Relaxed structures: Cmcm ZrSi2(021) on C2/c Bi2Se3O10(100)

4 cells of ZrSi2(021) on 2 of Bi2Se3O10(100), with [100] along [010]; the film is strained by +0.7% and −2.8% in the plane and +0.5% along its normal. The learned potential PET-MAD placed the film on the substrate, for up to three pairs of terminations. DFT then relaxed up to 6 Å on each side of the interface, with the rest of the substrate held and the rest of the film rigid, and the same atoms of each slab alone.

The interface (24 Bi, 120 O, 36 Se, 64 Si and 32 Zr atoms), relaxed in r2SCAN+rVV10:
276
Lattice="7.4169 0 0 0 16.0572 0 0 0 50.4" pbc="T T F"
O 2.731 4.581 7.075
O 2.731 12.61 7.075
O 4.825 6.294 7.598
O 4.825 14.323 7.598
Se 4.048 4.921 7.932
Se 4.048 12.95 7.932
O 5.055 3.587 8.146
O 5.055 11.616 8.146
O 6.053 1.399 9.364
O 6.053 9.428 9.364
Se 0.421 3.93 9.487
Se 6.616 7.856 9.528
Se 0.421 11.959 9.487
Se 6.616 15.885 9.528
O 3.583 4.991 9.611
O 3.583 13.019 9.611
O 0.79 5.569 9.743
O 0.79 13.597 9.743
Bi 4.644 2.897 10.327
Bi 4.644 10.926 10.327
O 1.562 3.025 10.368
Bi 2.533 6.809 10.43
O 1.562 11.053 10.368
Bi 2.533 14.838 10.43
O 5.446 7.113 10.54
O 5.446 15.141 10.54
O 0.48 0.028 10.733
O 6.557 3.883 10.702
O 0.48 8.057 10.733
O 6.557 11.911 10.702
O 2.877 0.779 11.996
O 2.877 8.808 11.996
O 5.398 1.629 12.244
O 4.517 4.747 12.175
O 2.052 5.735 12.219
O 5.398 9.657 12.244
O 4.517 12.776 12.175
O 2.052 13.764 12.219
Bi 0.954 1.98 12.315
Bi 0.954 10.009 12.315
Bi 6.289 6.097 12.381
Bi 6.289 14.125 12.381
O 2.705 3.248 12.995
O 2.705 11.277 12.995
Se 4.204 0.907 13.184
Se 3.153 4.854 13.233
O 4.59 7.267 13.184
Se 4.204 8.935 13.184
Se 3.153 12.882 13.233
O 4.59 15.296 13.184
O 0.087 3.872 13.653
O 7.329 7.886 13.653
O 0.087 11.901 13.653
O 7.329 15.915 13.653
O 1.726 1.313 14.766
O 5.691 5.327 14.766
O 1.726 9.341 14.766
O 5.691 13.355 14.766
Se 6.581 3.958 15.025
Se 0.836 7.972 15.025
Se 6.581 11.986 15.025
Se 0.836 16 15.025
O 5.691 2.588 15.284
O 1.726 6.603 15.284
O 5.691 10.617 15.284
O 1.726 14.631 15.284
O 7.329 0.029 16.398
O 0.087 4.043 16.398
O 7.329 8.057 16.398
O 0.087 12.072 16.398
Se 3.155 2.959 16.814
Se 4.262 6.973 16.814
Se 3.155 10.987 16.814
Se 4.262 15.002 16.814
O 4.645 0.603 16.87
O 2.772 4.617 16.87
O 4.645 8.632 16.87
O 2.772 12.646 16.87
Bi 6.337 1.843 17.679
Bi 1.079 5.857 17.679
Bi 6.337 9.871 17.679
Bi 1.079 13.885 17.679
O 1.956 2.198 17.774
O 5.461 6.212 17.774
O 1.956 10.227 17.774
O 5.461 14.241 17.774
O 4.435 3.033 18.028
O 2.982 7.047 18.028
O 4.435 11.062 18.028
O 2.982 15.076 18.028
O 6.691 3.907 19.29
O 0.726 7.921 19.29
O 6.691 11.935 19.29
O 0.726 15.95 19.29
O 5.665 0.728 19.543
O 1.752 4.742 19.543
O 5.665 8.756 19.543
O 1.752 12.771 19.543
Bi 2.629 1.083 19.639
Bi 4.788 5.097 19.639
Bi 2.629 9.112 19.639
Bi 4.788 13.126 19.639
O 0.937 2.323 20.447
O 6.48 6.337 20.447
O 0.937 10.351 20.447
O 6.48 14.366 20.447
Se 0.554 3.981 20.504
Se 6.863 7.996 20.504
Se 0.554 12.01 20.504
Se 6.863 16.024 20.504
O 3.621 2.897 20.92
O 3.796 6.911 20.92
O 3.621 10.925 20.92
O 3.796 14.94 20.92
O 1.982 0.337 22.034
O 5.434 4.352 22.034
O 1.982 8.366 22.034
O 5.434 12.38 22.034
Se 4.545 2.982 22.292
Se 2.872 6.997 22.292
Se 4.545 11.011 22.292
Se 2.872 15.025 22.292
O 5.434 1.613 22.551
O 1.982 5.627 22.551
O 5.434 9.642 22.551
O 1.982 13.656 22.551
O 3.621 3.068 23.665
O 3.796 7.082 23.665
O 3.621 11.097 23.665
O 3.796 15.111 23.665
Se 0.563 2.096 23.986
Se 6.97 6.033 24.048
O 6.495 7.648 24.077
Se 0.601 10.086 24.082
Se 6.913 14.07 24.053
O 6.574 15.772 24.164
O 0.97 3.692 24.313
O 0.99 11.717 24.317
Bi 4.807 0.812 24.898
O 1.719 1.198 24.909
O 5.739 5.214 24.95
O 5.696 13.349 24.885
Bi 2.756 5.039 25.015
Bi 4.821 8.864 24.972
Bi 2.754 12.938 25.04
O 6.595 10.158 25.076
O 6.694 2.098 25.181
O 1.622 9.235 25.171
O 0.765 6.089 25.33
O 0.814 14.195 25.301
O 4.658 2.993 26.5
O 2.965 15.105 26.459
Bi 1.036 0.121 26.617
Bi 6.589 4.065 26.638
O 3.343 6.774 26.56
O 4.613 10.82 26.68
O 5.715 7.785 26.794
O 5.486 15.801 26.806
O 2.179 11.791 26.907
O 2.255 3.947 26.974
Bi 6.577 11.87 26.963
Bi 0.933 8.497 27.142
O 4.516 13.369 27.343
O 2.862 1.421 27.537
Se 4.26 14.969 27.67
Se 3.439 2.992 27.768
Se 4.555 6.948 27.754
O 2.851 9.359 27.796
O 7.332 10.086 27.819
O 7.374 2.012 27.897
O 5.261 5.402 27.897
Se 3.347 10.991 27.878
O 6.137 12.371 29.035
Se 0.793 2.327 29.333
Se 0.169 11.875 29.981
O 7.107 3.3 30.136
O 0.457 0.784 30.157
O 3.824 2.118 30.649
O 5.514 9.982 30.711
O 2.146 10.11 30.772
Si 1.998 5.396 31.325
Si 5.645 5.462 31.328
Si 3.872 13.36 31.313
Si 0.252 13.778 31.255
Si 3.886 0.873 31.735
Si 5.681 8.753 31.749
Si 2.059 8.803 31.751
Si 0.202 0.801 31.857
Zr 5.761 11.507 32.14
Zr 3.852 3.57 32.161
Zr 0.092 3.655 32.266
Zr 2.096 11.514 32.318
Zr 0.156 6.98 32.674
Zr 3.839 6.976 32.725
Zr 2.102 15.006 32.706
Zr 5.7 15.005 32.655
Si 2.011 1.699 33.226
Si 5.713 1.699 33.222
Si 0.166 9.668 33.311
Si 3.886 9.673 33.363
Si 2.01 5.023 33.649
Si 5.691 5.044 33.642
Si 0.178 13.022 33.565
Si 3.921 13.032 33.633
Si 1.996 7.198 34.628
Si 5.731 7.197 34.627
Si 0.176 15.178 34.589
Si 3.892 15.203 34.629
Si 0.171 2.518 34.928
Si 5.738 10.523 34.932
Si 3.884 2.525 34.963
Si 2.03 10.514 34.971
Zr 0.156 5.184 35.634
Zr 3.864 5.184 35.637
Zr 2.029 13.19 35.615
Zr 5.742 13.196 35.616
Zr 2.019 0.629 35.88
Zr 5.741 0.632 35.872
Zr 0.16 8.661 35.923
Zr 3.874 8.652 35.926
Si 2.021 3.311 36.607
Si 5.729 3.311 36.607
Si 0.167 11.339 36.607
Si 3.875 11.339 36.607
Si 2.021 6.632 36.945
Si 5.729 6.632 36.945
Si 0.167 14.66 36.945
Si 3.875 14.66 36.945
Si 0.167 0.765 37.903
Si 3.875 0.765 37.903
Si 2.021 8.793 37.903
Si 5.73 8.793 37.903
Si 0.167 4.087 38.241
Si 3.875 4.087 38.241
Si 2.021 12.116 38.241
Si 5.729 12.116 38.241
Zr 0.165 6.763 38.912
Zr 3.873 6.763 38.912
Zr 2.019 14.792 38.912
Zr 5.728 14.792 38.912
Zr 2.021 2.225 39.187
Zr 5.73 2.225 39.187
Zr 0.167 10.254 39.187
Zr 3.875 10.254 39.187
Si 2.02 4.887 39.856
Si 5.729 4.887 39.856
Si 0.166 12.915 39.856
Si 3.875 12.915 39.856
Si 0.166 0.144 40.285
Si 3.874 0.144 40.285
Si 2.02 8.172 40.285
Si 5.728 8.172 40.285
Si 0.168 2.341 41.195
Si 3.876 2.341 41.195
Si 2.022 10.37 41.195
Si 5.73 10.37 41.195
Si 0.168 5.745 41.577
Si 3.877 5.745 41.577
Si 2.023 13.774 41.577
Si 5.731 13.774 41.577
Zr 2.021 0.415 42.285
Zr 5.729 0.415 42.285
Zr 0.166 8.444 42.285
Zr 3.875 8.444 42.285
Zr 2.023 3.844 42.466
Zr 5.731 3.844 42.466
Zr 0.168 11.872 42.466
Zr 3.877 11.872 42.466
Si 2.023 6.452 43.045
Si 5.732 6.452 43.045
Si 0.169 14.481 43.045
Si 3.877 14.481 43.045
Si 0.169 2.133 43.53
Si 3.877 2.133 43.53
Si 2.023 10.161 43.53
Si 5.732 10.161 43.53

The strained slab of Cmcm ZrSi2(021) alone (64 Si and 32 Zr atoms), relaxed in r2SCAN+rVV10:
96
Lattice="7.4169 0 0 0 16.0572 0 0 0 25.6" pbc="T T F"
Si 2.025 5.335 6.704
Si 5.734 5.335 6.704
Si 0.171 13.364 6.704
Si 3.879 13.364 6.704
Si 0.171 1.003 7.095
Si 3.88 1.003 7.095
Si 2.025 9.031 7.095
Si 5.734 9.031 7.095
Zr 0.171 3.624 7.749
Zr 3.879 3.624 7.749
Zr 2.025 11.652 7.749
Zr 5.734 11.652 7.749
Zr 0.171 7.024 7.983
Zr 3.879 7.024 7.983
Zr 2.025 15.053 7.983
Zr 5.734 15.053 7.983
Si 2.025 1.699 8.603
Si 5.734 1.699 8.603
Si 0.171 9.728 8.603
Si 3.88 9.728 8.603
Si 2.025 5.136 9.031
Si 5.734 5.136 9.031
Si 0.171 13.164 9.031
Si 3.879 13.164 9.031
Si 2.025 7.321 9.935
Si 5.734 7.321 9.935
Si 0.171 15.349 9.935
Si 3.879 15.349 9.935
Si 0.171 2.547 10.344
Si 3.879 2.547 10.344
Si 2.025 10.576 10.344
Si 5.734 10.576 10.344
Zr 0.171 5.233 11.016
Zr 3.879 5.233 11.016
Zr 2.025 13.262 11.016
Zr 5.734 13.262 11.016
Zr 2.025 0.678 11.31
Zr 5.734 0.678 11.31
Zr 0.171 8.706 11.31
Zr 3.88 8.706 11.31
Si 2.025 3.363 11.985
Si 5.734 3.363 11.985
Si 0.171 11.391 11.985
Si 3.879 11.391 11.985
Si 2.025 6.684 12.324
Si 5.734 6.684 12.324
Si 0.171 14.712 12.324
Si 3.879 14.712 12.324
Si 0.171 0.817 13.282
Si 3.88 0.817 13.282
Si 2.026 8.845 13.282
Si 5.734 8.845 13.282
Si 0.171 4.139 13.62
Si 3.879 4.139 13.62
Si 2.025 12.168 13.62
Si 5.734 12.168 13.62
Zr 0.169 6.815 14.29
Zr 3.878 6.815 14.29
Zr 2.024 14.844 14.29
Zr 5.732 14.844 14.29
Zr 2.026 2.277 14.565
Zr 5.734 2.277 14.565
Zr 0.171 10.305 14.565
Zr 3.88 10.305 14.565
Si 2.025 4.939 15.234
Si 5.733 4.939 15.234
Si 0.17 12.967 15.234
Si 3.879 12.967 15.234
Si 0.17 0.196 15.664
Si 3.879 0.196 15.664
Si 2.024 8.224 15.664
Si 5.733 8.224 15.664
Si 0.172 2.393 16.573
Si 3.88 2.393 16.573
Si 2.026 10.422 16.573
Si 5.734 10.422 16.573
Si 0.173 5.797 16.956
Si 3.881 5.797 16.956
Si 2.027 13.825 16.956
Si 5.735 13.825 16.956
Zr 2.025 0.467 17.663
Zr 5.733 0.467 17.663
Zr 0.171 8.495 17.663
Zr 3.879 8.495 17.663
Zr 2.027 3.896 17.845
Zr 5.735 3.896 17.845
Zr 0.173 11.924 17.845
Zr 3.881 11.924 17.845
Si 2.028 6.504 18.424
Si 5.736 6.504 18.424
Si 0.173 14.533 18.424
Si 3.882 14.533 18.424
Si 0.173 2.185 18.908
Si 3.882 2.185 18.908
Si 2.027 10.213 18.908
Si 5.736 10.213 18.908
